Relaxed structures: Pm-3m ThRh3(100) on Pm-3m CsBr(100)

2 cells of ThRh3(100) on 2 of CsBr(100), with [01-1] along [011]; the film is strained by +4.3% and +4.3% in the plane and −4.2% along its normal. The learned potential PET-MAD placed the film on the substrate, for up to three pairs of terminations. DFT then relaxed up to 6 Å on each side of the interface, with the rest of the substrate held and the rest of the film rigid, and the same atoms of each slab alone.

The interface (10 Br, 10 Cs, 18 Rh and 6 Th atoms), relaxed in r2SCAN+rVV10:
44
Lattice="4.2709 4.2709 0 -4.2709 4.2709 0 0 0 44.8" pbc="T T F"
Br 2.132 2.138 6.566
Cs 0 0 8.373
Cs 0.005 4.277 8.369
Br -2.133 2.137 10.416
Br 2.132 2.137 10.625
Cs 0 0 12.646
Cs 0 4.271 12.646
Br -2.135 2.135 14.782
Br 2.135 2.135 14.782
Cs 0 0 16.917
Cs 0 4.271 16.917
Br -2.135 2.135 19.052
Br 2.135 2.135 19.052
Cs 0 0 21.188
Cs 0 4.271 21.188
Br -2.134 2.136 23.263
Br 2.136 2.137 23.352
Cs -4.268 4.272 25.405
Cs 0.002 4.274 25.407
Br -2.13 2.137 27.198
Rh 0.094 2.138 28.571
Rh 2.141 4.184 28.571
Rh -2.13 4.362 28.571
Rh -0.083 6.408 28.571
Th -4.266 4.274 30.425
Th 0.005 4.273 30.425
Rh -2.129 6.408 30.428
Rh -2.131 2.139 30.549
Rh 0.019 2.138 32.412
Rh -2.131 4.286 32.413
Rh 2.14 4.261 32.413
Rh -0.007 6.409 32.413
Th 0.003 0.004 34.342
Rh -2.128 2.139 34.339
Th 0.003 4.274 34.342
Rh -2.128 6.41 34.339
Rh 0.009 2.139 36.352
Rh -2.127 4.266 36.353
Rh 2.144 4.266 36.353
Rh 0.009 6.41 36.352
Rh -2.125 2.128 38.079
Rh -2.125 6.399 38.079
Th -4.264 4.275 38.261
Th 0.007 4.275 38.261

The slab of Pm-3m CsBr(100) alone (10 Br and 10 Cs atoms), relaxed in r2SCAN+rVV10:
20
Lattice="4.2709 4.2709 0 -4.2709 4.2709 0 0 0 34.56" pbc="T T F"
Br 2.132 2.138 6.928
Cs 0 0 8.735
Cs 0.005 4.277 8.731
Br -2.133 2.137 10.777
Br 2.132 2.137 10.987
Cs 0 0 13.008
Cs 0 4.271 13.008
Br -2.135 2.135 15.143
Br 2.135 2.135 15.143
Cs 0 0 17.279
Cs 0 4.271 17.279
Br -2.135 2.135 19.414
Br 2.135 2.135 19.414
Cs 0 0 21.55
Cs 0 4.271 21.55
Br 2.134 6.405 23.572
Br 2.135 2.135 23.797
Cs 0 4.268 25.828
Cs 0 8.54 25.829
Br 2.133 6.404 27.585

The strained slab of Pm-3m ThRh3(100) alone (18 Rh and 6 Th atoms), relaxed in r2SCAN+rVV10:
24
Lattice="4.2709 4.2709 0 -4.2709 4.2709 0 0 0 23.04" pbc="T T F"
Rh 0.004 2.143 6.645
Rh -2.132 4.279 6.645
Rh 2.139 4.279 6.645
Rh 0.004 6.414 6.645
Th 0.003 0.008 8.397
Th 0.003 4.279 8.397
Rh -2.132 2.143 8.548
Rh 2.139 2.143 8.548
Rh 0.004 2.143 10.426
Rh -2.133 4.279 10.426
Rh 2.138 4.279 10.426
Rh 0.004 6.414 10.426
Th 0.001 0.009 12.363
Rh -2.13 2.144 12.36
Rh 2.141 2.144 12.36
Th 0.001 4.28 12.363
Rh 0.007 2.145 14.373
Rh -2.129 4.272 14.373
Rh 2.142 4.272 14.373
Rh 0.007 6.416 14.373
Rh -2.127 2.133 16.099
Rh -2.127 6.404 16.099
Th 0.005 0.01 16.282
Th 0.005 4.281 16.282

The interface (10 Br, 10 Cs, 18 Rh and 6 Th atoms), relaxed in r2SCAN+rVV10:
44
Lattice="4.2709 4.2709 0 -4.2709 4.2709 0 0 0 46.08" pbc="T T F"
Br 2.132 2.138 6.853
Cs 0 0 8.661
Cs 0.005 4.277 8.656
Br -2.133 2.137 10.703
Br 2.132 2.137 10.913
Cs 0 0 12.934
Cs 0 4.271 12.934
Br -2.135 2.135 15.069
Br 2.135 2.135 15.069
Cs 0 0 17.204
Cs 0 4.271 17.204
Br -2.135 2.135 19.34
Br 2.135 2.135 19.34
Cs 0 0 21.475
Cs 0 4.271 21.475
Br 2.103 6.407 23.541
Br -2.134 6.406 23.668
Cs -0.045 0.076 25.715
Cs -0.041 4.197 25.716
Br 1.894 6.412 27.466
Th 2.746 4.228 29.75
Th -1.525 4.332 29.749
Rh 0.521 6.415 29.683
Rh 0.686 2.144 30.11
Rh -1.571 2.145 31.565
Rh -3.625 4.187 31.606
Rh 0.646 4.373 31.607
Rh -1.396 6.416 31.663
Rh 0.658 2.143 33.553
Th -1.484 4.26 33.612
Th 2.787 4.301 33.612
Rh 0.656 6.415 33.667
Rh -1.484 2.148 35.556
Rh -3.621 4.277 35.555
Rh 0.65 4.277 35.555
Rh -1.485 6.418 35.556
Rh 0.652 2.146 37.452
Th -1.48 4.286 37.535
Th 2.791 4.286 37.535
Rh 0.652 6.417 37.452
Rh -1.489 2.149 39.223
Rh -3.612 4.268 39.224
Rh 0.658 4.268 39.224
Rh -1.489 6.42 39.223

The strained slab of Pm-3m ThRh3(100) alone (18 Rh and 6 Th atoms), relaxed in r2SCAN+rVV10:
24
Lattice="4.2709 4.2709 0 -4.2709 4.2709 0 0 0 23.04" pbc="T T F"
Th -1.513 4.285 6.776
Th 2.758 4.285 6.776
Rh 0.624 2.144 7.028
Rh 0.624 6.415 7.028
Rh -1.512 2.148 8.652
Rh -3.648 4.28 8.652
Rh 0.623 4.28 8.652
Rh -1.512 6.419 8.652
Rh 0.622 2.146 10.679
Th -1.513 4.284 10.657
Th 2.758 4.284 10.657
Rh 0.622 6.417 10.679
Rh -1.513 2.15 12.608
Rh -3.649 4.28 12.608
Rh 0.622 4.28 12.608
Rh -1.513 6.421 12.608
Rh 0.623 2.148 14.505
Rh 0.623 6.419 14.505
Th -1.508 4.288 14.588
Th 2.763 4.288 14.588
Rh -1.517 2.152 16.276
Rh -3.641 4.271 16.277
Rh 0.63 4.271 16.277
Rh -1.517 6.423 16.276

The interface (10 Br, 10 Cs, 18 Rh and 6 Th atoms), relaxed in r2SCAN+rVV10:
44
Lattice="4.2709 4.2709 0 -4.2709 4.2709 0 0 0 46.08" pbc="T T F"
Cs 0.006 8.532 6.511
Br -2.125 2.131 8.28
Br -2.134 6.403 8.278
Cs 0.006 4.268 10.308
Cs -4.267 4.268 10.56
Br -2.135 2.135 12.577
Br 2.135 2.135 12.577
Cs 0 0 14.712
Cs 0 4.271 14.712
Br -2.135 2.135 16.848
Br 2.135 2.135 16.848
Cs 0 0 18.983
Cs 0 4.271 18.983
Br -2.135 2.135 21.119
Br 2.135 2.135 21.119
Cs 0.003 4.266 23.083
Cs 0.002 8.537 23.409
Br -2.126 6.395 25.388
Br 2.134 6.397 25.385
Cs 0.009 4.242 26.953
Rh 0.179 1.592 29.614
Rh -2.063 3.812 29.63
Rh 2.408 3.812 29.617
Rh 0.178 6.066 29.639
Th 2.324 5.945 31.385
Th -1.969 5.954 31.385
Rh 0.178 3.815 31.497
Rh 0.179 8.08 31.576
Rh 0.177 1.691 33.406
Rh -1.945 3.813 33.402
Rh 2.302 3.813 33.405
Rh 0.178 5.936 33.401
Rh 0.18 3.815 35.346
Th -1.96 5.951 35.349
Th 2.31 5.951 35.349
Rh 0.18 8.086 35.346
Rh 0.181 1.671 37.36
Rh -1.954 3.816 37.36
Rh 2.317 3.816 37.36
Rh 0.181 5.942 37.36
Rh 0.183 3.804 39.086
Rh 0.183 8.075 39.086
Th -1.956 5.951 39.268
Th 2.315 5.951 39.268

The slab of Pm-3m CsBr(100) alone (10 Br and 10 Cs atoms), relaxed in r2SCAN+rVV10:
20
Lattice="4.2709 4.2709 0 -4.2709 4.2709 0 0 0 34.56" pbc="T T F"
Cs 0.006 8.532 6.944
Br -2.125 2.131 8.714
Br -2.134 6.403 8.711
Cs 0.006 4.268 10.742
Cs -4.267 4.268 10.993
Br -2.135 2.135 13.01
Br 2.135 2.135 13.01
Cs 0 0 15.146
Cs 0 4.271 15.146
Br -2.135 2.135 17.281
Br 2.135 2.135 17.281
Cs 0 0 19.417
Cs 0 4.271 19.417
Br -2.135 2.135 21.552
Br 2.135 2.135 21.552
Cs -0.002 4.269 23.559
Cs 4.269 4.269 23.829
Br 2.132 2.133 25.845
Br 2.131 6.403 25.846
Cs -0.005 4.267 27.523
